Relaxed structures: Cmcm ZrSi2(001) on P-62m Pd2Ge(11-21)

2 cells of ZrSi2(001) on 1 of Pd2Ge(11-21), with [1-10] along [1-213]; the film is strained by +4.9% and −2.7% in the plane and −0.6% along its normal. The learned potential PET-MAD placed the film on the substrate, for up to three pairs of terminations. DFT then relaxed up to 6 Å on each side of the interface, with the rest of the substrate held and the rest of the film rigid, and the same atoms of each slab alone.

The interface (15 Ge, 30 Pd, 28 Si and 14 Zr atoms), relaxed in r2SCAN+rVV10:
87
Lattice="7.5238 0 0 1.3411 7.4033 0 0 0 38.4" pbc="T T F"
Ge 1.754 6.913 7.391
Pd 3.287 5.077 7.602
Pd 5.591 0.021 7.965
Pd 7.864 1.909 7.965
Pd 5.079 2.944 8.032
Ge 2.545 2.882 8.391
Ge 5.58 5.43 8.396
Pd 2.719 0.235 8.492
Pd 8.149 4.775 8.493
Ge 6.204 1.598 9.774
Pd 1.607 7.089 9.898
Pd 3.403 4.923 10.344
Pd 3.791 2.05 10.385
Pd 6.17 4.051 10.389
Pd 1.003 2.395 10.726
Pd 6.337 6.848 10.724
Ge 2.419 0.101 11.017
Ge 8.336 5.048 11.019
Ge 4.568 3.539 12.204
Pd 6.172 1.619 12.26
Pd 1.794 6.861 12.718
Pd 2.18 3.987 12.762
Pd 4.553 5.968 12.762
Pd 3.408 1.388 13.149
Pd 6.891 4.298 13.149
Ge 0.843 2.014 13.273
Ge 6.789 6.907 13.269
Ge 2.905 5.594 14.663
Pd 4.631 3.72 14.801
Pd 1.399 0.637 15.19
Pd 6.116 1.213 15.222
Pd 7.94 5.804 15.248
Pd 5.198 6.763 15.241
Pd 1.909 3.401 15.532
Ge 6.992 3.494 15.615
Ge 3.703 1.706 16.047
Ge 8.8 7.123 17.087
Ge 5.185 5.481 17.228
Pd 5.312 3.113 17.578
Pd 5.008 0.182 17.728
Pd 2.773 5.044 17.7
Pd 2.217 0.331 17.887
Ge 1.749 2.804 17.992
Pd 7.624 5.033 18.723
Pd 7.251 1.48 18.879
Si 6.374 3.416 19.887
Si 7.222 7.131 19.911
Zr 3.953 2.079 19.967
Zr 4.675 5.8 20.002
Si 2.229 4.52 20.05
Si 1.611 0.742 20.2
Si 1.87 2.688 21.739
Si 4.432 0.085 21.761
Si 5.051 3.771 21.772
Zr 7.618 5.059 21.824
Si 2.543 6.347 21.787
Zr 6.954 1.372 21.87
Si 1.529 0.791 23.633
Zr 3.952 2.122 23.615
Si 6.529 3.389 23.63
Si 2.189 4.488 23.624
Zr 4.634 5.818 23.607
Si 7.216 7.077 23.63
Si 4.372 0.1 25.456
Zr 6.976 1.339 25.456
Si 1.868 2.684 25.458
Si 5.042 3.802 25.456
Zr 7.647 5.04 25.456
Si 2.539 6.386 25.458
Si 1.519 0.766 27.238
Si 2.189 4.468 27.238
Zr 3.94 2.122 27.255
Si 6.573 3.363 27.281
Zr 4.61 5.823 27.255
Si 7.244 7.064 27.281
Si 4.401 0.101 29.081
Si 1.876 2.669 29.12
Si 5.072 3.802 29.081
Si 2.546 6.371 29.12
Zr 6.957 1.355 29.155
Zr 7.627 5.057 29.155
Si 1.617 0.749 30.749
Si 2.288 4.451 30.749
Zr 3.977 2.138 30.833
Zr 4.647 5.839 30.833
Si 6.302 3.529 31.067
Si 6.972 7.231 31.067

The strained slab of Cmcm ZrSi2(001) alone (28 Si and 14 Zr atoms), relaxed in r2SCAN+rVV10:
42
Lattice="7.5238 0 0 1.3411 7.4033 0 0 0 25.6" pbc="T T F"
Si 6.264 3.531 7.217
Si 6.935 7.233 7.217
Si 1.559 0.772 7.445
Zr 3.963 2.122 7.402
Si 2.23 4.473 7.445
Zr 4.633 5.824 7.402
Zr 6.896 1.397 9.091
Si 1.839 2.674 9.069
Zr 7.566 5.099 9.091
Si 2.509 6.376 9.069
Si 4.313 0.119 9.171
Si 4.984 3.821 9.171
Si 1.482 0.801 10.96
Zr 3.921 2.139 10.991
Si 6.508 3.41 10.952
Si 2.153 4.503 10.96
Zr 4.591 5.841 10.991
Si 7.179 7.112 10.952
Si 4.342 0.123 12.801
Zr 6.947 1.362 12.801
Si 1.839 2.708 12.803
Si 5.013 3.825 12.801
Zr 7.617 5.064 12.801
Si 2.509 6.409 12.803
Si 1.489 0.789 14.583
Zr 3.91 2.145 14.6
Si 6.543 3.386 14.626
Si 2.16 4.491 14.583
Zr 4.581 5.846 14.6
Si 7.214 7.088 14.626
Si 4.372 0.124 16.426
Si 5.042 3.826 16.426
Zr 6.927 1.379 16.5
Si 1.846 2.692 16.465
Zr 7.598 5.08 16.5
Si 2.517 6.394 16.465
Si 1.587 0.773 18.094
Si 2.258 4.474 18.094
Zr 3.947 2.161 18.178
Zr 4.617 5.862 18.178
Si 6.272 3.552 18.412
Si 6.943 7.254 18.412
